Relaxed point defects in Y2Zr5O13 (P1)

Each is one defect in a periodic cell, named by the atoms that it adds and removes. Nearby atoms may have rearranged, and its site needn't be the most stable one. Unless it was free, the lattice is the bulk crystal's, which may come from another functional.

One O vacancy (O51Y8Zr20), loosely relaxed in r2SCAN:
79
Lattice="7.3383 -6.2285 -0.0012 7.2682 1.4049 -6.1801 10.4064 4.8233 6.1785" pbc="T T T"
O 15.715 -3.256 -4.665
Zr 14.219 -1.595 -4.408
O 12.105 -1.738 -4.218
O 7.21 0.387 -4.161
O 13.477 0.388 -4.149
Zr 11.441 0.109 -3.455
Zr 5.202 0.102 -3.438
O 11.506 -4.155 -3.246
O 15.719 -0.567 -3.137
O 9.449 -0.531 -3.125
Y 9.319 -4.543 -2.665
Y 8.245 1.664 -2.67
Y 14.469 1.7 -2.673
O 7.972 -2.556 -2.515
O 14.216 -2.562 -2.515
O 13.157 3.681 -2.495
O 12.283 1.265 -1.987
O 6.122 1.221 -1.94
O 5.227 -1.231 -1.614
O 11.491 -1.229 -1.625
O 17.723 -1.206 -1.597
Zr 6.152 -3.206 -1.523
Zr 12.403 -3.2 -1.53
Zr 11.298 3.045 -1.546
Zr 9.34 -1.447 -1.161
Zr 15.577 -1.446 -1.164
Zr 14.51 4.786 -1.153
O 10.216 -3.332 -0.861
O 9.142 2.88 -0.897
O 15.388 2.88 -0.858
O 2.128 0.36 -0.809
O 8.373 0.366 -0.786
O 14.594 0.372 -0.825
O 20.884 0.369 -0.807
O 7.473 -2.111 -0.074
O 13.726 -2.11 -0.072
O 12.652 4.133 -0.061
O 18.894 4.116 -0.077
Y 0.017 -0.007 -0.007
Y 6.262 0 -0.001
Y 12.491 0.003 -0.01
Y 18.772 0.013 -0.001
O 12.358 -4.338 0.241
O 11.271 1.898 0.237
O 17.523 1.885 0.238
O 6.129 -4.35 0.25
O 3.858 -0.593 0.732
O 10.127 -0.596 0.73
O 16.346 -0.584 0.723
O 22.63 -0.586 0.727
Zr 10.389 -4.836 0.883
Zr 9.29 1.419 0.871
Zr 15.528 1.426 0.863
Zr 21.796 1.425 0.87
O 7.323 1.606 1.467
O 13.569 1.591 1.459
O 19.833 1.606 1.466
Zr 13.203 -3.009 1.773
Zr 12.117 3.236 1.762
Zr 18.362 3.226 1.763
O 12.445 -1.025 2.013
O 18.7 -1.003 2.022
O 9.995 3.099 1.974
O 16.25 3.092 1.978
O 11.093 -3.188 2.055
Zr 10.442 -1.313 2.746
Zr 16.691 -1.295 2.737
O 9.394 0.666 2.928
O 15.658 0.677 2.928
O 14.7 -1.95 3.045
O 13.617 4.261 3.036
Y 13.473 0.27 3.502
O 12.125 2.263 3.661
O 11.353 -0.177 4.231
O 17.603 -0.179 4.239
Zr 10.304 1.62 4.649
O 9.385 3.591 4.558
Zr 13.488 3.37 5.005
O 14.382 1.473 5.319

One O vacancy (O51Y8Zr20, charge -2), loosely relaxed in r2SCAN:
79
Lattice="7.3383 -6.2285 -0.0012 7.2682 1.4049 -6.1801 10.4064 4.8233 6.1785" pbc="T T T"
Y 7.234 1.392 -6.138
O 15.688 -3.218 -4.71
Zr 14.234 -1.617 -4.407
O 12.099 -1.707 -4.229
O 7.191 0.407 -4.108
O 13.483 0.394 -4.141
Zr 11.477 0.1 -3.416
O 11.53 -4.127 -3.3
Zr 5.185 0.158 -3.335
O 9.453 -0.549 -3.169
O 10.459 2.076 -3.231
O 15.736 -0.519 -3.131
Y 8.268 1.721 -2.706
Y 14.495 1.676 -2.668
Y 9.359 -4.605 -2.628
O 7.989 -2.582 -2.514
O 14.255 -2.511 -2.507
O 13.144 3.66 -2.5
O 12.401 1.218 -1.91
O 6.227 1.315 -1.878
O 5.34 -1.263 -1.668
O 17.748 -1.248 -1.653
O 11.44 -1.209 -1.623
Zr 12.326 -3.291 -1.466
Zr 6.175 -3.211 -1.498
Zr 11.328 3.003 -1.53
Zr 15.584 -1.458 -1.188
Zr 9.308 -1.434 -1.186
Zr 14.515 4.79 -1.145
O 15.38 2.874 -0.857
O 10.195 -3.331 -0.832
O 1.975 0.307 -0.77
O 14.624 0.341 -0.792
O 8.392 0.366 -0.805
O 20.858 0.373 -0.812
O 9.138 2.891 -0.849
O 13.657 -2.163 -0.071
O 7.475 -2.114 -0.07
O 12.626 4.118 -0.066
O 18.82 4.092 -0.051
Y 12.496 -0.035 -0.001
Y 18.755 -0.013 0.002
Y 6.149 0.088 0.005
O 11.26 1.863 0.244
O 6.104 -4.349 0.258
O 17.511 1.854 0.252
Zr 10.485 -4.824 0.732
O 3.905 -0.624 0.736
O 10.127 -0.598 0.732
O 16.375 -0.604 0.724
O 22.614 -0.583 0.709
Zr 9.269 1.408 0.859
Zr 15.529 1.432 0.884
Zr 21.772 1.44 0.855
O 7.297 1.607 1.43
O 13.56 1.601 1.459
O 19.819 1.59 1.46
Zr 13.174 -3.023 1.768
Zr 12.099 3.219 1.775
Zr 18.336 3.233 1.776
O 11.101 -3.124 1.882
O 16.228 3.129 1.942
O 12.465 -0.99 2.048
O 18.71 -1.009 2.034
O 9.986 3.108 1.959
Zr 10.452 -1.297 2.722
Zr 16.684 -1.298 2.74
O 9.404 0.686 2.912
O 15.655 0.684 2.916
O 13.611 4.268 2.98
O 14.716 -1.951 3.075
Y 13.463 0.32 3.529
O 12.122 2.274 3.672
O 11.334 -0.178 4.247
O 17.586 -0.188 4.237
O 9.382 3.578 4.559
Zr 10.326 1.634 4.681
Zr 13.6 3.508 5.009
O 14.395 1.5 5.306

One O vacancy (O51Y8Zr20, charge -4), loosely relaxed in r2SCAN:
79
Lattice="7.3383 -6.2285 -0.0012 7.2682 1.4049 -6.1801 10.4064 4.8233 6.1785" pbc="T T T"
Y 7.265 1.401 -6.125
O 15.661 -3.255 -4.698
Zr 14.246 -1.649 -4.41
O 12.099 -1.716 -4.229
O 13.525 0.345 -4.142
O 7.189 0.399 -4.095
Zr 11.495 0.139 -3.448
O 11.527 -4.131 -3.334
Zr 5.176 0.174 -3.319
O 9.455 -0.568 -3.169
O 10.406 2.041 -3.15
O 15.75 -0.537 -3.124
Y 8.253 1.727 -2.694
Y 14.461 1.727 -2.708
Y 9.395 -4.618 -2.604
O 7.968 -2.582 -2.529
O 14.271 -2.514 -2.512
O 13.165 3.706 -2.453
O 12.425 1.236 -1.915
O 6.214 1.327 -1.867
O 5.343 -1.264 -1.675
O 11.444 -1.182 -1.618
O 17.76 -1.244 -1.608
Zr 11.334 3.015 -1.55
Zr 6.179 -3.203 -1.489
Zr 12.34 -3.239 -1.461
Zr 9.305 -1.441 -1.192
Zr 15.566 -1.449 -1.175
Zr 14.525 4.806 -1.147
O 10.174 -3.33 -0.865
O 15.393 2.886 -0.863
O 1.984 0.285 -0.789
O 8.381 0.361 -0.804
O 14.638 0.377 -0.806
O 20.841 0.372 -0.786
O 9.126 2.897 -0.835
O 7.503 -2.155 -0.081
O 13.726 -2.112 -0.095
O 18.805 4.084 -0.055
Y 12.509 -0.036 -0.005
Y 18.759 -0.013 0.016
Y 6.09 0.108 0.045
O 12.644 4.123 -0.035
O 11.265 1.87 0.232
O 6.097 -4.358 0.251
O 17.509 1.845 0.253
O 3.842 -0.732 0.725
O 10.124 -0.595 0.723
O 16.368 -0.588 0.738
O 22.636 -0.579 0.703
Zr 10.564 -4.8 0.758
Zr 9.27 1.403 0.836
Zr 15.529 1.44 0.876
Zr 21.773 1.441 0.868
O 7.317 1.628 1.416
O 13.558 1.586 1.462
O 19.812 1.612 1.456
Zr 13.109 -3.134 1.675
Zr 12.093 3.219 1.774
Zr 18.335 3.235 1.781
O 11.009 -3.13 1.945
O 9.982 3.124 1.942
O 16.219 3.143 1.924
O 12.438 -1.009 2.02
O 18.715 -1.002 2.043
Zr 10.451 -1.308 2.721
Zr 16.68 -1.288 2.752
O 9.405 0.703 2.907
O 15.67 0.708 2.908
O 13.612 4.256 2.958
O 14.725 -1.87 3.135
Y 13.476 0.261 3.512
O 12.117 2.268 3.663
O 17.589 -0.184 4.244
O 11.344 -0.178 4.25
O 9.406 3.574 4.548
Zr 10.322 1.626 4.68
Zr 13.6 3.487 4.998
O 14.397 1.484 5.279

One O vacancy (O51Y8Zr20, charge -3, atomic moments summing to 0.7 μB), relaxed in r2SCAN:
79
Lattice="7.3383 -6.2285 -0.0012 7.2682 1.4049 -6.1801 10.4064 4.8233 6.1785" pbc="T T T"
Y 7.247 1.399 -6.131
O 15.67 -3.232 -4.703
Zr 14.238 -1.627 -4.406
O 12.097 -1.712 -4.227
O 7.189 0.404 -4.102
O 13.49 0.378 -4.14
Zr 11.478 0.106 -3.423
O 11.526 -4.131 -3.32
Zr 5.178 0.17 -3.328
O 9.452 -0.559 -3.167
O 10.44 2.058 -3.195
O 15.735 -0.521 -3.125
Y 8.263 1.727 -2.702
Y 14.482 1.695 -2.683
Y 9.379 -4.611 -2.615
O 7.972 -2.579 -2.521
O 14.264 -2.512 -2.513
O 13.151 3.679 -2.479
O 12.411 1.223 -1.915
O 6.221 1.322 -1.874
O 5.337 -1.263 -1.671
O 11.439 -1.196 -1.614
O 17.754 -1.246 -1.632
Zr 12.337 -3.259 -1.459
Zr 6.172 -3.208 -1.492
Zr 11.331 3.01 -1.539
Zr 15.569 -1.452 -1.177
Zr 9.301 -1.441 -1.185
Zr 14.514 4.798 -1.153
O 15.386 2.882 -0.862
O 10.175 -3.332 -0.849
O 1.978 0.296 -0.779
O 8.385 0.364 -0.809
O 14.632 0.366 -0.797
O 20.848 0.372 -0.801
O 9.131 2.894 -0.843
O 7.485 -2.131 -0.074
O 13.714 -2.123 -0.086
O 12.633 4.121 -0.051
O 18.813 4.089 -0.054
Y 12.504 -0.032 -0.001
Y 18.754 -0.013 0.009
Y 6.119 0.093 0.018
O 11.26 1.867 0.238
O 6.098 -4.351 0.258
O 17.508 1.853 0.254
Zr 10.515 -4.809 0.746
O 3.873 -0.677 0.736
O 10.117 -0.593 0.728
O 16.372 -0.593 0.732
O 22.622 -0.581 0.705
Zr 9.266 1.406 0.845
Zr 15.528 1.438 0.881
Zr 21.77 1.437 0.863
O 7.3 1.607 1.419
O 13.557 1.595 1.461
O 19.813 1.601 1.457
Zr 13.134 -3.084 1.708
Zr 12.094 3.221 1.776
Zr 18.332 3.235 1.778
O 11.04 -3.121 1.909
O 9.981 3.115 1.949
O 16.221 3.138 1.934
O 12.443 -1 2.031
O 18.71 -1.006 2.039
Zr 10.449 -1.303 2.723
Zr 16.677 -1.293 2.746
O 9.402 0.696 2.909
O 15.658 0.697 2.913
O 13.609 4.263 2.974
O 14.717 -1.916 3.1
Y 13.465 0.288 3.518
O 12.117 2.269 3.666
O 17.584 -0.184 4.24
O 11.336 -0.177 4.25
O 9.393 3.578 4.554
Zr 10.321 1.632 4.681
Zr 13.596 3.496 5.008
O 14.394 1.491 5.293

One O vacancy (O51Y8Zr20, charge -1, atomic moments summing to 0.7 μB), relaxed in r2SCAN:
79
Lattice="7.3383 -6.2285 -0.0012 7.2682 1.4049 -6.1801 10.4064 4.8233 6.1785" pbc="T T T"
O 15.684 -3.216 -4.719
Zr 14.239 -1.618 -4.411
O 12.102 -1.732 -4.197
O 7.203 0.411 -4.121
O 13.488 0.372 -4.135
Zr 5.207 0.119 -3.415
Zr 11.473 0.123 -3.441
O 11.492 -4.178 -3.264
O 9.462 -0.563 -3.166
O 10.408 2.066 -3.2
O 15.734 -0.54 -3.129
Y 9.312 -4.551 -2.659
Y 8.231 1.719 -2.672
Y 14.481 1.685 -2.667
O 7.97 -2.564 -2.517
O 14.26 -2.544 -2.511
O 13.153 3.677 -2.48
O 12.392 1.231 -1.927
O 6.091 1.263 -1.87
O 5.245 -1.228 -1.637
O 11.448 -1.179 -1.621
O 17.752 -1.247 -1.647
Zr 6.154 -3.193 -1.507
Zr 12.352 -3.185 -1.522
Zr 11.329 3.01 -1.526
Zr 15.591 -1.451 -1.177
Zr 9.322 -1.43 -1.179
Zr 14.517 4.789 -1.152
O 10.229 -3.335 -0.869
O 15.388 2.876 -0.855
O 2.111 0.343 -0.818
O 14.624 0.348 -0.794
O 8.372 0.371 -0.815
O 20.874 0.366 -0.792
O 9.129 2.893 -0.832
O 13.665 -2.159 -0.089
O 7.457 -2.105 -0.081
O 12.637 4.123 -0.054
O 18.885 4.118 -0.061
Y 7.375 -6.21 0.016
Y 6.198 0.049 0.036
Y 12.503 -0.014 0.006
Y 18.76 -0.009 -0.004
O 6.101 -4.349 0.248
O 11.269 1.876 0.247
O 17.524 1.877 0.244
O 3.903 -0.614 0.698
O 10.111 -0.585 0.725
O 16.379 -0.595 0.726
O 22.631 -0.589 0.728
Zr 10.482 -4.794 0.831
Zr 9.275 1.42 0.857
Zr 15.536 1.425 0.874
Zr 21.788 1.423 0.88
O 7.304 1.599 1.427
O 13.574 1.601 1.464
O 19.822 1.599 1.464
Zr 13.167 -3.062 1.75
Zr 12.112 3.227 1.772
Zr 18.369 3.234 1.769
O 11.08 -3.106 1.884
O 12.452 -1.001 2.03
O 18.711 -1.009 2.033
O 9.999 3.102 1.976
O 16.254 3.114 1.959
Zr 10.448 -1.291 2.726
Zr 16.688 -1.302 2.748
O 9.403 0.686 2.924
O 15.664 0.687 2.923
O 13.625 4.256 3.031
O 14.72 -1.94 3.081
Y 13.477 0.263 3.513
O 12.124 2.26 3.671
O 11.347 -0.181 4.245
O 17.595 -0.177 4.246
O 9.402 3.585 4.573
Zr 10.309 1.623 4.662
Zr 13.51 3.389 5.008
O 14.38 1.477 5.319

One O vacancy (O51Y8Zr20, charge +1, atomic moments summing to 0.5 μB), loosely relaxed in r2SCAN:
79
Lattice="7.3383 -6.2285 -0.0012 7.2682 1.4049 -6.1801 10.4064 4.8233 6.1785" pbc="T T T"
Y 7.245 1.396 -6.154
O 15.716 -3.218 -4.748
Zr 14.284 -1.585 -4.414
O 13.447 0.348 -4.156
O 7.178 0.425 -4.064
O 12.198 -1.877 -3.885
Zr 5.194 0.097 -3.389
Zr 11.452 0.15 -3.418
O 11.459 -4.238 -3.341
O 9.467 -0.568 -3.167
O 10.405 2.081 -3.234
O 15.739 -0.53 -3.146
Y 9.307 -4.564 -2.652
Y 14.487 1.669 -2.669
Y 8.237 1.692 -2.626
O 7.989 -2.576 -2.493
O 14.357 -2.568 -2.536
O 13.148 3.668 -2.506
Zr 12.377 -2.969 -1.908
O 12.384 1.238 -1.946
O 5.949 1.337 -1.778
O 17.751 -1.251 -1.669
O 5.25 -1.232 -1.626
O 11.399 -1.1 -1.589
Zr 6.156 -3.203 -1.529
Zr 11.351 3.024 -1.513
Zr 9.326 -1.44 -1.156
Zr 15.642 -1.442 -1.165
Zr 14.511 4.763 -1.165
O 10.373 -3.368 -0.895
O 15.379 2.858 -0.86
O 14.616 0.325 -0.797
O 2.113 0.362 -0.797
O 8.36 0.358 -0.827
O 20.882 0.359 -0.805
O 9.137 2.89 -0.815
O 13.558 -2.206 -0.154
O 7.488 -2.086 -0.067
O 12.628 4.121 -0.062
Y 6.236 0.004 0.019
Y 12.507 -0.004 0.024
Y 18.755 -0.001 -0.004
O 18.86 4.148 -0.046
O 11.274 1.875 0.247
O 17.524 1.881 0.246
O 6.083 -4.289 0.28
O 3.91 -0.561 0.713
O 10.093 -0.589 0.736
O 16.38 -0.603 0.722
O 22.652 -0.602 0.699
Zr 10.392 -4.801 0.84
Zr 21.783 1.379 0.84
Zr 9.283 1.431 0.872
Zr 15.537 1.426 0.877
O 7.283 1.593 1.404
O 13.579 1.608 1.473
O 19.832 1.617 1.454
O 11.149 -3.127 1.83
Zr 13.234 -2.985 1.751
Zr 12.115 3.222 1.776
Zr 18.371 3.23 1.777
O 12.47 -0.988 2.037
O 18.705 -1.009 2.037
O 10.004 3.093 1.985
O 16.258 3.101 1.979
Zr 10.459 -1.289 2.714
Zr 16.7 -1.308 2.753
O 9.397 0.68 2.922
O 15.66 0.672 2.942
O 14.707 -1.97 3.035
O 13.611 4.242 3.06
Y 13.465 0.292 3.523
O 12.121 2.258 3.69
O 11.339 -0.186 4.239
O 17.591 -0.19 4.275
O 9.38 3.579 4.558
Zr 10.296 1.614 4.659
Zr 13.47 3.378 5.019
O 14.365 1.495 5.365

One O vacancy (O103Y16Zr40, charge +2), relaxed in r2SCAN:
159
Lattice="2.0299 2.8099 -12.3587 3.1851 -11.0518 -6.1804 -11.4914 1.4051 -6.178" pbc="T T T"
O -3.137 -6.124 -21.782
Y -5.311 -6.565 -21.2
O -6.644 -4.57 -21.063
O -1.193 -7.014 -20.457
Zr -2.194 -5.205 -20.073
Zr -5.283 -3.464 -19.724
O -5.162 -7.877 -19.354
O -4.412 -5.339 -19.353
O -6.227 -1.646 -19.366
O 1.08 -7.873 -19.342
O -7.164 -4.117 -18.628
O -0.88 -4.103 -18.608
O -8.226 2.115 -18.614
Y -1.055 -8.235 -18.512
Y -8.352 -1.997 -18.55
O -2.29 -6.297 -18.268
O -4.477 -2.615 -17.836
Zr -4.261 -6.854 -17.718
Zr 1.999 -6.815 -17.669
Zr -5.342 -0.577 -17.687
O -6.214 -6.62 -17.097
O 0.038 -6.637 -17.101
O -7.299 -0.408 -17.092
Zr -7.667 -5.009 -16.78
Zr -1.351 -4.995 -16.779
Zr -8.761 1.226 -16.776
O -4.646 1.121 -16.602
O 2.711 -5.137 -16.549
O -2.196 -3.054 -16.528
O -8.419 -3.011 -16.521
O -9.511 3.217 -16.516
O -3.44 -5.288 -16.251
Zr -4.19 -3.263 -15.793
Zr 2.079 -3.294 -15.802
Zr -5.268 2.951 -15.803
O -4.182 -7.646 -15.719
O 2.091 -7.559 -15.592
O -5.206 -1.325 -15.626
O 1.037 -1.325 -15.607
O -6.178 -3.973 -15.531
O 0.083 -3.928 -15.495
O -7.251 2.287 -15.517
Y -6.346 -7.981 -15.033
Y -0.064 -7.945 -14.974
Y -7.397 -1.719 -15.041
Y -1.155 -1.74 -15.028
O -7.647 -5.987 -14.868
O -1.287 -5.986 -14.894
O -8.737 0.267 -14.882
O -2.514 0.272 -14.856
O 4.061 -8.413 -14.3
Zr -3.271 -6.359 -14.307
O -3.265 -2.163 -14.306
O 2.99 -2.186 -14.302
O -2.435 -8.296 -14.052
O 2.085 -4.641 -13.979
O -4.247 -4.512 -13.958
O -5.235 1.591 -14.007
Zr 3.026 -6.617 -13.888
Zr -4.324 -0.373 -13.869
Zr 1.925 -0.391 -13.893
Zr -6.327 -4.854 -13.523
Zr -0.009 -4.844 -13.515
Zr -7.367 1.362 -13.534
Zr -1.145 1.367 -13.521
O -5.253 -6.8 -13.258
O -6.23 -9.288 -13.171
O 0.055 -9.277 -13.179
O 0.825 -6.748 -13.171
O -7.243 -3.053 -13.177
O -1.035 -3.083 -13.151
O -6.498 -0.532 -13.222
O -0.279 -0.545 -13.211
O -2.084 -5.618 -12.509
Y 4.201 -9.642 -12.369
O -8.16 -5.53 -12.439
Y -9.377 -3.399 -12.363
O -9.254 0.709 -12.438
O -3.051 0.742 -12.397
Y 1.992 2.794 -12.376
Y -3.143 -3.401 -12.344
O 2.95 -7.764 -12.119
O -4.371 -1.528 -12.11
O 1.878 -1.527 -12.125
O -6.577 2.212 -11.665
O -5.531 -4.033 -11.618
O 0.717 -4.012 -11.623
O -0.356 2.227 -11.63
Zr -5.364 -8.188 -11.516
Zr 0.97 -8.201 -11.495
Zr -6.352 -1.984 -11.486
Zr -0.112 -1.978 -11.484
O -1.114 -8.028 -11.015
O -7.233 -8.051 -10.913
O -8.31 -1.81 -10.899
O -2.068 -1.783 -10.887
O -4.298 -6.654 -10.637
Zr -8.711 -6.397 -10.594
Zr -2.268 -6.296 -10.556
Zr -9.788 -0.184 -10.606
Zr -3.535 -0.175 -10.571
O 1.697 -6.544 -10.37
O -5.647 -0.31 -10.379
O 0.619 -0.313 -10.378
O -9.424 -4.422 -10.336
O -3.166 -4.38 -10.315
O -10.532 1.803 -10.343
O -4.328 1.845 -10.216
Zr -5.173 -4.717 -9.648
Zr 1.096 -4.69 -9.612
Zr -6.306 1.514 -9.559
Zr -0.034 1.512 -9.622
O 1.044 -8.94 -9.454
O -7.153 -5.41 -9.356
O -6.218 -2.774 -9.438
O 0.029 -2.731 -9.422
O -0.915 -5.331 -9.296
O -8.293 0.845 -9.298
O -2.03 0.859 -9.314
Y -8.422 -3.122 -8.852
Y -1.101 -9.368 -8.819
Y -2.164 -3.099 -8.823
O -2.385 -7.367 -8.676
O -3.517 -1.151 -8.676
O -9.77 -1.147 -8.698
O 3.005 -9.823 -8.144
O -4.297 -3.609 -8.125
O 1.992 -3.577 -8.111
O -5.126 -6.083 -7.899
O 1.09 -6.039 -7.801
O -6.241 0.164 -7.826
O -0.006 0.183 -7.806
Zr 1.991 -8.018 -7.714
Zr -5.335 -1.811 -7.716
Zr 0.931 -1.78 -7.708
Zr -8.427 -0.034 -7.363
Zr -1.047 -6.259 -7.311
Zr -2.136 -0.032 -7.343
O -0.173 -8.161 -7.018
O -2.02 -4.445 -6.983
O -7.526 -1.919 -7.041
O -1.272 -1.922 -7.018
Y -4.148 -4.824 -6.199
O -4.03 -0.691 -6.244
Y -5.192 1.307 -6.181
O 1.96 -9.154 -5.937
O -5.383 -2.937 -5.946
O 0.867 -2.931 -5.943
O -1.383 0.838 -5.46
O -7.499 1.03 -5.495
O -0.274 -5.401 -5.446
Zr -1.126 -3.388 -5.307
O -3.096 -3.24 -4.71
Zr -4.549 -1.604 -4.401
O -0.408 -1.716 -4.206
O -5.28 0.389 -4.127
Zr -1.072 0.103 -3.461
O -3.044 -0.556 -3.135
O -1.033 -1.242 -1.625
